Relaxed structures: SrB2PtO6

The amount of Ge in SrB2PtO6 was varied, by putting it in place of one B atom in cells of 70, 40 and 20 atoms. In each cell the atoms and the lattice relaxed.

SrB2PtO6 (R-3), relaxed in r2SCAN+D3(BJ):
{"group": "R-3", "cell": {"a": 4.852, "c": 16.805}, "sites": [["B", "6c", 0, 0, 0.2303], ["O", "18f", 0.0337, 0.4047, 0.9026], ["Pt", "3b", 0, 0, 0.5], ["Sr", "3a", 0, 0, 0]]}

SrB2PtO6 (R-3), relaxed in HISS:
{"group": "R-3", "cell": {"a": 4.829, "c": 16.8}, "sites": [["B", "6c", 0, 0, 0.2299], ["O", "18f", 0.0317, 0.624, 0.9019], ["Pt", "3b", 0, 0, 0.5], ["Sr", "3a", 0, 0, 0]]}

Ge substituting for B in SrB2PtO6 (R-3), 7.14% Ge, spin-polarized, relaxed in r2SCAN:
{"group": "R3", "cell": {"a": 12.931, "c": 16.941}, "sites": [["B", "3a", 0, 0, 0.6579], ["B", "9b", 0.0468, 0.8111, 0.8645], ["B", "9b", 0.0523, 0.8195, 0.3216], ["B", "9b", 0.1409, 0.4323, 0.1994], ["B", "9b", 0.1464, 0.4292, 0.6617], ["Ge", "3a", 0, 0, 0.2346], ["O", "9b", 0.0165, 0.7028, 0.3322], ["O", "9b", 0.0177, 0.1299, 0.1856], ["O", "9b", 0.0192, 0.4777, 0.3371], ["O", "9b", 0.0203, 0.3491, 0.2012], ["O", "9b", 0.0471, 0.1645, 0.5252], ["O", "9b", 0.0547, 0.4543, 0.6694], ["O", "9b", 0.0695, 0.4975, 0.9975], ["O", "9b", 0.0723, 0.9274, 0.8579], ["O", "9b", 0.1182, 0.089, 0.6632], ["O", "9b", 0.1198, 0.735, 0.5265], ["O", "9b", 0.1396, 0.7883, 0.8587], ["O", "9b", 0.1416, 0.1086, 0.313], ["O", "9b", 0.1461, 0.0759, 0.9953], ["O", "9b", 0.1738, 0.7721, 0.1904], ["Pt", "3a", 0, 0, 0.9273], ["Pt", "9b", 0.0433, 0.8044, 0.5964], ["Pt", "9b", 0.1352, 0.4196, 0.9274], ["Sr", "3a", 0, 0, 0.4373], ["Sr", "9b", 0.0405, 0.8066, 0.0949], ["Sr", "9b", 0.1443, 0.4304, 0.4286]]}

Ge substituting for B in SrB2PtO6 (R-3), 7.14% Ge, spin-polarized, relaxed in PBEsol:
{"group": "R3", "cell": {"a": 12.915, "c": 16.827}, "sites": [["B", "3a", 0, 0, 0.3424], ["B", "9b", 0.0421, 0.2343, 0.4669], ["B", "9b", 0.0506, 0.2375, 0.0054], ["B", "9b", 0.1442, 0.7132, 0.8017], ["B", "9b", 0.152, 0.7191, 0.3453], ["Ge", "3a", 0, 0, 0.7655], ["O", "9b", 0.0044, 0.3176, 0.4661], ["O", "9b", 0.0185, 0.5462, 0.4745], ["O", "9b", 0.0299, 0.9111, 0.3368], ["O", "9b", 0.0338, 0.891, 0.686], ["O", "9b", 0.0347, 0.6833, 0.3346], ["O", "9b", 0.0513, 0.5972, 0.8066], ["O", "9b", 0.0682, 0.5619, 0.1427], ["O", "9b", 0.0694, 0.923, 0.0048], ["O", "9b", 0.1219, 0.3884, 0.6641], ["O", "9b", 0.1308, 0.0181, 0.815], ["O", "9b", 0.1443, 0.3535, 0.9966], ["O", "9b", 0.145, 0.072, 0.1419], ["O", "9b", 0.1635, 0.4016, 0.3361], ["O", "9b", 0.1636, 0.0471, 0.4744], ["Pt", "3a", 0, 0, 0.0726], ["Pt", "9b", 0.0491, 0.2472, 0.7393], ["Pt", "9b", 0.1381, 0.71, 0.0702], ["Sr", "3a", 0, 0, 0.5625], ["Sr", "9b", 0.047, 0.2361, 0.238], ["Sr", "9b", 0.1401, 0.7078, 0.5717]]}

Ge substituting for B in SrB2PtO6 (R-3), 7.14% Ge, spin-polarized, relaxed in r2SCAN+D3(BJ):
{"group": "R3", "cell": {"a": 12.908, "c": 16.835}, "sites": [["B", "3a", 0, 0, 0.3419], ["B", "9b", 0.0418, 0.2343, 0.4675], ["B", "9b", 0.0506, 0.2376, 0.0045], ["B", "9b", 0.1444, 0.7134, 0.8025], ["B", "9b", 0.1528, 0.719, 0.3448], ["Ge", "3a", 0, 0, 0.7658], ["O", "9b", 0.0041, 0.3173, 0.4654], ["O", "9b", 0.0179, 0.5451, 0.4748], ["O", "9b", 0.0295, 0.9111, 0.3367], ["O", "9b", 0.0329, 0.8915, 0.6869], ["O", "9b", 0.036, 0.683, 0.3343], ["O", "9b", 0.0513, 0.5982, 0.8072], ["O", "9b", 0.0684, 0.5612, 0.1434], ["O", "9b", 0.0701, 0.924, 0.0046], ["O", "9b", 0.1207, 0.3879, 0.6632], ["O", "9b", 0.1298, 0.0173, 0.8149], ["O", "9b", 0.1447, 0.3527, 0.9958], ["O", "9b", 0.1448, 0.0725, 0.1424], ["O", "9b", 0.1641, 0.4027, 0.3354], ["O", "9b", 0.1645, 0.0473, 0.4751], ["Pt", "3a", 0, 0, 0.0728], ["Pt", "9b", 0.049, 0.2472, 0.7392], ["Pt", "9b", 0.1377, 0.7098, 0.0704], ["Sr", "3a", 0, 0, 0.563], ["Sr", "9b", 0.0472, 0.2364, 0.2381], ["Sr", "9b", 0.1398, 0.7069, 0.5717]]}

Ge substituting for B in SrB2PtO6 (R-3), 7.14% Ge, spin-polarized, relaxed in HSE06:
{"group": "R3", "cell": {"a": 12.895, "c": 16.959}, "sites": [["B", "3a", 0, 0, 0.0565], ["B", "9b", 0.0422, 0.2345, 0.1813], ["B", "9b", 0.0502, 0.2374, 0.7197], ["B", "9b", 0.1445, 0.7138, 0.5162], ["B", "9b", 0.1529, 0.7189, 0.0597], ["Ge", "3a", 0, 0, 0.4792], ["O", "9b", 0.0061, 0.3188, 0.18], ["O", "9b", 0.0178, 0.5436, 0.1891], ["O", "9b", 0.0279, 0.91, 0.0512], ["O", "9b", 0.0338, 0.8915, 0.4017], ["O", "9b", 0.0364, 0.684, 0.0493], ["O", "9b", 0.0508, 0.5989, 0.5206], ["O", "9b", 0.0693, 0.5623, 0.8566], ["O", "9b", 0.0707, 0.9254, 0.7189], ["O", "9b", 0.1206, 0.3873, 0.3792], ["O", "9b", 0.1305, 0.0187, 0.5275], ["O", "9b", 0.1441, 0.0728, 0.8558], ["O", "9b", 0.1445, 0.3523, 0.7113], ["O", "9b", 0.1645, 0.404, 0.0503], ["O", "9b", 0.1653, 0.0476, 0.1888], ["Pt", "3a", 0, 0, 0.7867], ["Pt", "9b", 0.0486, 0.2468, 0.4537], ["Pt", "9b", 0.1379, 0.7101, 0.7845], ["Sr", "3a", 0, 0, 0.2758], ["Sr", "9b", 0.0471, 0.2359, 0.9522], ["Sr", "9b", 0.1401, 0.7077, 0.2863]]}

Ge substituting for B in SrB2PtO6 (R-3), 7.14% Ge, spin-polarized, relaxed in HISS:
{"group": "R3", "cell": {"a": 12.842, "c": 16.868}, "sites": [["B", "3a", 0, 0, 0.658], ["B", "9b", 0.0473, 0.8113, 0.8645], ["B", "9b", 0.052, 0.8197, 0.3213], ["B", "9b", 0.141, 0.4322, 0.1996], ["B", "9b", 0.146, 0.4293, 0.6614], ["Ge", "3a", 0, 0, 0.2349], ["O", "9b", 0.0175, 0.7031, 0.3312], ["O", "9b", 0.0189, 0.4781, 0.336], ["O", "9b", 0.0192, 0.1306, 0.1874], ["O", "9b", 0.0207, 0.3474, 0.2013], ["O", "9b", 0.0479, 0.1656, 0.5256], ["O", "9b", 0.0534, 0.4534, 0.6683], ["O", "9b", 0.0707, 0.9271, 0.8587], ["O", "9b", 0.0714, 0.4981, 0.9974], ["O", "9b", 0.1176, 0.734, 0.527], ["O", "9b", 0.1178, 0.0906, 0.663], ["O", "9b", 0.1418, 0.7908, 0.8585], ["O", "9b", 0.1421, 0.1082, 0.3121], ["O", "9b", 0.1448, 0.0738, 0.9953], ["O", "9b", 0.1738, 0.7708, 0.1915], ["Pt", "3a", 0, 0, 0.9276], ["Pt", "9b", 0.0434, 0.8045, 0.5964], ["Pt", "9b", 0.1352, 0.42, 0.9273], ["Sr", "3a", 0, 0, 0.4381], ["Sr", "9b", 0.0409, 0.8066, 0.0947], ["Sr", "9b", 0.1445, 0.4308, 0.4288]]}

Ge substituting for B in SrB2PtO6 (R-3), 12.5% Ge, spin-polarized, relaxed in r2SCAN:
{"group": "R3", "cell": {"a": 9.836, "c": 16.947}, "sites": [["B", "3a", 0, 0, 0.7636], ["B", "9b", 0.01, 0.5128, 0.7731], ["B", "9b", 0.1686, 0.8312, 0.5634], ["Ge", "3a", 0, 0, 0.1927], ["O", "9b", 0.0079, 0.7016, 0.0959], ["O", "9b", 0.0178, 0.1482, 0.759], ["O", "9b", 0.0218, 0.1798, 0.1151], ["O", "9b", 0.0383, 0.8445, 0.5689], ["O", "9b", 0.0424, 0.3603, 0.5739], ["O", "9b", 0.1633, 0.6874, 0.562], ["O", "9b", 0.1743, 0.4613, 0.0968], ["O", "9b", 0.1756, 0.1372, 0.2419], ["Pt", "3a", 0, 0, 0.4988], ["Pt", "9b", 0.0102, 0.5042, 0.501], ["Sr", "3a", 0, 0, 0.9923], ["Sr", "9b", 0.0043, 0.5016, 0.9999]]}

Ge substituting for B in SrB2PtO6 (R-3), 12.5% Ge, spin-polarized, relaxed in PBEsol:
{"group": "R3", "cell": {"a": 9.819, "c": 16.834}, "sites": [["B", "3a", 0, 0, 0.7639], ["B", "9b", 0.0081, 0.5117, 0.7735], ["B", "9b", 0.168, 0.8315, 0.563], ["Ge", "3a", 0, 0, 0.1928], ["O", "9b", 0.0084, 0.7002, 0.0962], ["O", "9b", 0.017, 0.1485, 0.759], ["O", "9b", 0.0213, 0.1814, 0.114], ["O", "9b", 0.0366, 0.8444, 0.5687], ["O", "9b", 0.0409, 0.3586, 0.5734], ["O", "9b", 0.1633, 0.6874, 0.5623], ["O", "9b", 0.1755, 0.4645, 0.0973], ["O", "9b", 0.1767, 0.1381, 0.2427], ["Pt", "3a", 0, 0, 0.499], ["Pt", "9b", 0.0103, 0.504, 0.5008], ["Sr", "3a", 0, 0, 0.992], ["Sr", "9b", 0.0044, 0.5014, 0.9999]]}

Ge substituting for B in SrB2PtO6 (R-3), 12.5% Ge, spin-polarized, relaxed in r2SCAN+D3(BJ):
{"group": "R3", "cell": {"a": 9.815, "c": 16.848}, "sites": [["B", "3a", 0, 0, 0.7631], ["B", "9b", 0.0099, 0.5131, 0.773], ["B", "9b", 0.1682, 0.8309, 0.5635], ["Ge", "3a", 0, 0, 0.193], ["O", "9b", 0.0075, 0.7013, 0.0955], ["O", "9b", 0.0178, 0.1484, 0.7585], ["O", "9b", 0.0222, 0.1797, 0.1152], ["O", "9b", 0.0375, 0.8437, 0.5689], ["O", "9b", 0.0423, 0.3599, 0.5741], ["O", "9b", 0.1636, 0.6873, 0.562], ["O", "9b", 0.1743, 0.4614, 0.0967], ["O", "9b", 0.176, 0.1366, 0.2426], ["Pt", "3a", 0, 0, 0.4988], ["Pt", "9b", 0.0103, 0.5039, 0.501], ["Sr", "3a", 0, 0, 0.9925], ["Sr", "9b", 0.0049, 0.5018, 0.9999]]}

Ge substituting for B in SrB2PtO6 (R-3), 25% Ge, spin-polarized, relaxed in r2SCAN:
20
Lattice="2.5019 4.3335 0 -2.5019 4.3335 0 2.5019 -1.4445 11.1257" pbc="T T T"
O 1.503 2.693 1.517
O -0.582 4.289 1.517
O 1.581 6.019 1.517
Ge 0 5.778 2.304
Pt 0 2.889 2.78
B 2.502 4.333 3.901
O 0.534 1.275 3.976
O 1.131 4.159 3.976
O 0.837 7.567 3.976
Sr 2.502 1.444 5.637
O 1.639 -0.368 7.167
O 1.364 3.097 7.167
O 2.001 5.937 7.167
B 0 2.889 7.268
Pt 2.502 4.333 8.306
B 2.502 1.444 9.339
O 1.135 1.249 9.426
O 3.016 2.726 9.426
O 0.853 4.692 9.426
Sr 0 2.889 11.027

Ge substituting for B in SrB2PtO6 (R-3), 25% Ge, spin-polarized, relaxed in PBEsol:
20
Lattice="2.4962 4.3236 0 -2.4962 4.3236 0 2.4962 -1.4412 11.0704" pbc="T T T"
O 1.504 2.7 1.507
O -0.594 4.277 1.507
O 1.586 5.995 1.507
Ge 0 5.765 2.322
Pt 0 2.882 2.765
O 0.566 1.267 3.943
O 1.116 4.181 3.943
B 2.496 4.324 3.864
O 0.814 7.523 3.943
Sr 2.496 1.441 5.628
O 1.638 -0.357 7.134
O 1.368 3.083 7.134
O 1.986 5.921 7.134
B 0 2.882 7.243
Pt 2.496 4.324 8.267
B 2.496 1.441 9.287
O 1.124 1.258 9.376
O 3.024 2.722 9.376
O 0.845 4.668 9.376
Sr 0 2.882 10.985

Ge substituting for B in SrB2PtO6 (R-3), 25% Ge, spin-polarized, relaxed in r2SCAN+D3(BJ):
20
Lattice="2.498 4.3266 0 -2.498 4.3266 0 2.498 -1.4422 11.0415" pbc="T T T"
O 1.501 2.689 1.498
O -0.581 4.282 1.498
O 1.578 6.009 1.498
Ge 0 5.769 2.286
Pt 0 2.884 2.76
B 2.498 4.327 3.878
O 0.534 1.273 3.953
O 1.128 4.152 3.953
O 0.836 7.554 3.953
Sr 2.498 1.442 5.595
O 1.636 -0.367 7.107
O 1.362 3.093 7.107
O 1.998 5.927 7.107
B 0 2.884 7.206
Pt 2.498 4.327 8.242
B 2.498 1.442 9.274
O 1.132 1.247 9.359
O 3.012 2.722 9.359
O 0.852 4.684 9.359
Sr 0 2.884 10.941

Ge substituting for B in SrB2PtO6 (R-3), 25% Ge, spin-polarized, relaxed in HSE06:
20
Lattice="2.4943 4.3203 0 -2.4943 4.3203 0 2.4943 -1.4401 11.1434" pbc="T T T"
O 1.493 2.685 1.534
O -0.578 4.271 1.534
O 1.579 6.005 1.534
Ge 0 5.76 2.315
Pt 0 2.88 2.783
B 2.494 4.32 3.893
O 0.524 1.276 3.969
O 1.127 4.136 3.969
O 0.843 7.549 3.969
Sr 2.494 1.44 5.644
O 1.624 -0.373 7.185
O 1.36 3.1 7.185
O 2.005 5.913 7.185
B 0 2.88 7.285
Pt 2.494 4.32 8.319
B 2.494 1.44 9.349
O 1.131 1.231 9.435
O 2.995 2.725 9.435
O 0.863 4.685 9.435
Sr 0 2.88 11.048

Ge substituting for B in SrB2PtO6 (R-3), 25% Ge, spin-polarized, relaxed in HISS:
20
Lattice="2.4861 4.306 0 -2.4861 4.306 0 2.4861 -1.4353 11.0633" pbc="T T T"
O 1.488 2.676 1.532
O -0.575 4.256 1.532
O 1.574 5.986 1.532
Ge 0 5.741 2.279
Pt 0 2.871 2.768
O 0.506 1.278 3.943
O 1.126 4.105 3.943
B 2.486 4.306 3.872
O 0.854 7.535 3.943
Sr 2.486 1.435 5.596
O 1.61 -0.378 7.133
O 1.354 3.101 7.133
O 2.009 5.889 7.133
B 0 2.871 7.226
Pt 2.486 4.306 8.256
B 2.486 1.435 9.285
O 1.13 1.214 9.365
O 2.973 2.721 9.365
O 0.87 4.677 9.365
Sr 0 2.871 10.961
